Relaxed structures: Immm Nb3B4(001) on Fm-3m Al(111)

10 cells of Nb3B4(001) on 15 of Al(111), with [130] along [3-41]; the film is strained by +1.6% and −2.4% in the plane and +0.4% along its normal. The learned potential PET-MAD placed the film on the substrate, for up to three pairs of terminations. DFT then relaxed up to 6 Å on each side of the interface, with the rest of the substrate held and the rest of the film rigid, and the same atoms of each slab alone.

The interface (90 Al, 80 B and 60 Nb atoms), relaxed in r2SCAN+rVV10:
230
Lattice="-2.8127 9.7434 0 -9.8444 -2.4359 0 0 0 40.32" pbc="T T F"
Al -8.44 -1.633 7.154
Al -9.846 0.803 7.154
Al -7.034 0.803 7.154
Al -4.221 0.803 7.154
Al -1.408 0.803 7.154
Al -11.252 3.239 7.154
Al -8.44 3.239 7.154
Al -5.627 3.239 7.154
Al -2.814 3.239 7.154
Al -9.846 5.675 7.154
Al -7.034 5.675 7.154
Al -4.221 5.675 7.154
Al -8.44 8.111 7.154
Al -5.627 8.11 7.154
Al -2.814 8.11 7.154
Al -9.843 -0.816 9.472
Al -7.03 -0.816 9.472
Al -4.217 -0.816 9.472
Al -8.437 1.62 9.472
Al -5.624 1.62 9.472
Al -2.811 1.62 9.472
Al -9.843 4.056 9.472
Al -7.03 4.056 9.472
Al -4.217 4.056 9.472
Al -1.405 4.056 9.472
Al -11.249 6.492 9.472
Al -8.437 6.492 9.472
Al -5.624 6.492 9.472
Al -2.811 6.492 9.472
Al -4.217 8.927 9.472
Al -8.438 0 11.768
Al -5.625 0 11.768
Al -2.813 0 11.768
Al 0 0 11.768
Al -9.844 2.436 11.768
Al -7.032 2.436 11.768
Al -4.219 2.436 11.768
Al -1.406 2.436 11.768
Al -11.251 4.872 11.768
Al -8.438 4.872 11.768
Al -5.625 4.872 11.768
Al -2.813 4.872 11.768
Al -9.844 7.308 11.768
Al -7.032 7.308 11.768
Al -4.219 7.308 11.768
Al -8.438 -1.624 14.065
Al -9.844 0.812 14.065
Al -7.032 0.812 14.065
Al -4.219 0.812 14.065
Al -1.406 0.812 14.065
Al -11.251 3.248 14.065
Al -8.438 3.248 14.065
Al -5.625 3.248 14.065
Al -2.813 3.248 14.065
Al -9.844 5.684 14.065
Al -7.032 5.684 14.065
Al -4.219 5.684 14.065
Al -8.438 8.119 14.065
Al -5.625 8.12 14.065
Al -2.813 8.12 14.065
Al -4.288 -0.915 16.324
Al -2.828 1.726 16.275
Al -1.288 4.038 16.314
Al -4.277 4.126 16.348
Al -2.751 6.538 16.27
Al -4.211 9.027 16.311
Al -9.816 -0.833 16.411
Al -8.485 6.456 16.416
Al -5.711 6.46 16.369
Al -9.851 4.026 16.535
Al -7.022 3.995 16.492
Al -11.291 6.479 16.453
Al -7.084 -0.838 16.58
Al -5.608 1.534 16.555
Al -8.416 1.592 16.552
Al -3.015 0.086 18.314
Al -2.654 4.929 18.33
Al -4.181 7.345 18.311
Al -1.484 2.416 18.591
Al -4.113 2.611 18.627
Al -8.214 5.08 18.693
Al -9.773 7.13 18.732
Al -6.995 2.867 19.027
Al -8.363 -0.507 19.15
Al -11.359 4.734 19.128
Al -9.767 2.011 19.231
Al -6.838 7.577 19.215
Al -0.62 -0.094 19.338
Al -5.632 0.532 19.297
Al -5.136 5.077 19.25
Nb -3.228 0.345 20.981
Nb -2.363 4.665 20.981
Nb -4.205 7.369 20.991
Nb -5.941 -1.425 21.091
Nb -10.353 -0.381 21.076
Nb -7.716 1.288 21.106
Nb -5.091 2.97 21.09
Nb -9.487 4.001 21.06
Nb -6.931 5.636 21.114
Nb -11.321 6.684 21.069
B -0.965 -0.17 21.819
B -11.791 4.449 21.823
B -4.628 5.177 21.829
B -6.459 7.869 21.828
B -8.144 -0.892 21.898
B -5.467 0.777 21.865
B -9.969 1.803 21.862
B -2.798 2.507 21.863
B -7.297 3.465 21.911
B -9.13 6.159 21.912
B -3.288 6.032 22.71
B -5.117 8.717 22.708
B -9.481 -1.755 22.762
B -6.801 -0.058 22.784
B -4.128 1.641 22.753
B -8.641 2.634 22.779
B -1.469 3.374 22.752
B -5.957 4.329 22.775
B -10.467 5.3 22.763
B -7.787 7.017 22.778
Nb -4.545 -0.542 23.678
Nb -9.064 0.442 23.699
Nb -1.883 1.164 23.668
Nb -6.38 2.132 23.702
Nb -10.894 3.117 23.672
Nb -3.709 3.846 23.672
Nb -8.215 4.818 23.711
Nb -5.535 6.529 23.671
Nb -10.045 7.498 23.706
Nb -2.869 8.224 23.663
B -9.482 -1.76 24.592
B -6.803 -0.054 24.602
B -4.129 1.65 24.592
B -8.64 2.628 24.603
B -1.465 3.36 24.59
B -5.959 4.334 24.598
B -10.469 5.302 24.596
B -3.29 6.037 24.578
B -7.786 7.016 24.6
B -5.115 8.718 24.577
B -0.971 -0.177 25.537
B -2.797 2.505 25.54
B -11.803 4.454 25.539
B -4.623 5.187 25.54
B -6.448 7.865 25.542
B -8.145 -0.904 25.554
B -5.464 0.796 25.551
B -9.976 1.778 25.55
B -7.297 3.478 25.556
B -9.128 6.159 25.558
Nb -5.892 -1.392 26.307
Nb -10.392 -0.418 26.307
Nb -3.22 0.313 26.307
Nb -7.72 1.287 26.307
Nb -5.048 2.992 26.307
Nb -9.548 3.966 26.307
Nb -2.376 4.697 26.307
Nb -6.876 5.672 26.307
Nb -11.376 6.646 26.307
Nb -4.204 7.377 26.307
Nb -8.142 -0.904 28.138
Nb -0.97 -0.174 28.138
Nb -5.47 0.801 28.138
Nb -9.97 1.775 28.138
Nb -2.798 2.506 28.138
Nb -7.298 3.48 28.138
Nb -11.799 4.455 28.138
Nb -4.626 5.185 28.138
Nb -9.127 6.16 28.138
Nb -6.455 7.865 28.138
B -5.893 -1.392 28.876
B -10.393 -0.417 28.876
B -3.221 0.313 28.876
B -7.721 1.288 28.876
B -5.049 2.993 28.876
B -9.549 3.967 28.876
B -2.377 4.698 28.876
B -6.877 5.672 28.876
B -11.378 6.647 28.876
B -4.205 7.377 28.876
B -4.558 -0.54 29.832
B -9.058 0.435 29.832
B -1.886 1.165 29.832
B -6.386 2.14 29.832
B -10.886 3.114 29.832
B -3.714 3.845 29.832
B -8.214 4.819 29.832
B -5.542 6.524 29.832
B -10.042 7.499 29.832
B -2.87 8.229 29.832
Nb -9.479 -1.759 30.733
Nb -6.807 -0.054 30.733
Nb -4.135 1.651 30.733
Nb -8.635 2.626 30.733
Nb -1.463 3.357 30.733
Nb -5.963 4.331 30.733
Nb -10.463 5.305 30.733
Nb -3.291 6.036 30.733
Nb -7.791 7.01 30.733
Nb -5.119 8.716 30.733
B -4.557 -0.541 31.637
B -9.057 0.433 31.637
B -1.885 1.164 31.637
B -6.385 2.139 31.637
B -10.885 3.113 31.637
B -3.713 3.844 31.637
B -8.213 4.818 31.637
B -5.541 6.523 31.637
B -10.041 7.497 31.637
B -2.869 8.228 31.637
B -5.892 -1.395 32.582
B -10.392 -0.42 32.582
B -3.22 0.31 32.582
B -7.72 1.285 32.582
B -5.048 2.99 32.582
B -9.549 3.964 32.582
B -2.376 4.695 32.582
B -6.877 5.669 32.582
B -11.377 6.644 32.582
B -4.204 7.375 32.582
Nb -8.142 -0.906 33.292
Nb -0.97 -0.175 33.292
Nb -5.47 0.799 33.292
Nb -9.971 1.773 33.292
Nb -2.798 2.504 33.292
Nb -7.299 3.478 33.292
Nb -11.799 4.453 33.292
Nb -4.627 5.184 33.292
Nb -9.127 6.158 33.292
Nb -6.455 7.863 33.292

The strained slab of Immm Nb3B4(001) alone (80 B and 60 Nb atoms), relaxed in r2SCAN+rVV10:
140
Lattice="-2.8127 9.7434 0 -9.8444 -2.4359 0 0 0 25.6" pbc="T T F"
Nb -5.892 -1.413 6.701
Nb -10.392 -0.439 6.701
Nb -3.22 0.292 6.701
Nb -7.72 1.266 6.701
Nb -5.048 2.971 6.701
Nb -9.548 3.946 6.701
Nb -2.376 4.676 6.701
Nb -6.876 5.651 6.701
Nb -11.377 6.625 6.701
Nb -4.204 7.356 6.701
B -8.142 -0.926 7.421
B -0.969 -0.195 7.421
B -5.47 0.779 7.421
B -9.97 1.753 7.421
B -2.798 2.484 7.421
B -7.298 3.458 7.421
B -11.798 4.433 7.421
B -4.626 5.164 7.421
B -9.126 6.138 7.421
B -6.454 7.843 7.421
B -9.478 -1.779 8.326
B -6.806 -0.074 8.326
B -4.134 1.632 8.326
B -8.634 2.606 8.326
B -1.462 3.337 8.326
B -5.962 4.311 8.326
B -10.462 5.285 8.326
B -3.29 6.016 8.326
B -7.79 6.99 8.325
B -5.118 8.696 8.326
Nb -4.556 -0.561 9.264
Nb -9.056 0.414 9.264
Nb -1.884 1.144 9.264
Nb -6.384 2.119 9.264
Nb -10.884 3.093 9.264
Nb -3.712 3.824 9.264
Nb -8.212 4.798 9.264
Nb -5.54 6.503 9.264
Nb -10.04 7.478 9.264
Nb -2.868 8.208 9.264
B -9.478 -1.779 10.169
B -6.806 -0.074 10.169
B -4.134 1.631 10.169
B -8.634 2.606 10.169
B -1.462 3.337 10.169
B -5.962 4.311 10.169
B -10.462 5.285 10.169
B -3.29 6.016 10.169
B -7.79 6.99 10.169
B -5.118 8.695 10.169
B -8.142 -0.926 11.124
B -0.97 -0.195 11.124
B -5.47 0.779 11.124
B -9.97 1.753 11.124
B -2.798 2.484 11.124
B -7.298 3.458 11.124
B -11.798 4.433 11.124
B -4.626 5.163 11.124
B -9.126 6.138 11.124
B -6.454 7.843 11.124
Nb -5.892 -1.413 11.884
Nb -10.392 -0.439 11.884
Nb -3.22 0.292 11.884
Nb -7.72 1.266 11.884
Nb -5.048 2.971 11.884
Nb -9.548 3.945 11.884
Nb -2.376 4.676 11.884
Nb -6.876 5.651 11.884
Nb -11.376 6.625 11.884
Nb -4.204 7.356 11.884
Nb -8.142 -0.925 13.715
Nb -0.97 -0.195 13.715
Nb -5.47 0.78 13.715
Nb -9.97 1.754 13.715
Nb -2.798 2.485 13.715
Nb -7.298 3.459 13.715
Nb -11.799 4.434 13.715
Nb -4.626 5.164 13.715
Nb -9.127 6.139 13.715
Nb -6.455 7.844 13.715
B -5.893 -1.413 14.454
B -10.393 -0.438 14.454
B -3.221 0.292 14.454
B -7.721 1.267 14.454
B -5.049 2.972 14.454
B -9.549 3.946 14.454
B -2.377 4.677 14.454
B -6.877 5.651 14.454
B -11.378 6.626 14.454
B -4.205 7.356 14.454
B -4.558 -0.561 15.41
B -9.058 0.414 15.41
B -1.885 1.144 15.41
B -6.386 2.119 15.41
B -10.886 3.093 15.41
B -3.714 3.824 15.41
B -8.214 4.798 15.41
B -5.542 6.503 15.41
B -10.042 7.478 15.41
B -2.87 8.208 15.41
Nb -9.479 -1.78 16.31
Nb -6.807 -0.075 16.31
Nb -4.135 1.63 16.31
Nb -8.635 2.605 16.31
Nb -1.463 3.336 16.31
Nb -5.963 4.31 16.31
Nb -10.463 5.284 16.31
Nb -3.291 6.015 16.31
Nb -7.791 6.989 16.31
Nb -5.119 8.694 16.31
B -4.556 -0.562 17.214
B -9.057 0.412 17.214
B -1.885 1.143 17.214
B -6.385 2.118 17.214
B -10.885 3.092 17.214
B -3.713 3.823 17.214
B -8.213 4.797 17.214
B -5.541 6.502 17.214
B -10.041 7.476 17.214
B -2.869 8.207 17.214
B -5.892 -1.416 18.16
B -10.392 -0.441 18.16
B -3.22 0.289 18.16
B -7.72 1.264 18.16
B -5.048 2.969 18.16
B -9.549 3.943 18.16
B -2.376 4.674 18.16
B -6.877 5.648 18.16
B -11.377 6.623 18.16
B -4.204 7.353 18.16
Nb -8.142 -0.927 18.87
Nb -0.97 -0.196 18.87
Nb -5.47 0.778 18.87
Nb -9.971 1.752 18.87
Nb -2.798 2.483 18.87
Nb -7.299 3.457 18.87
Nb -11.799 4.432 18.87
Nb -4.627 5.163 18.87
Nb -9.127 6.137 18.87
Nb -6.455 7.842 18.87
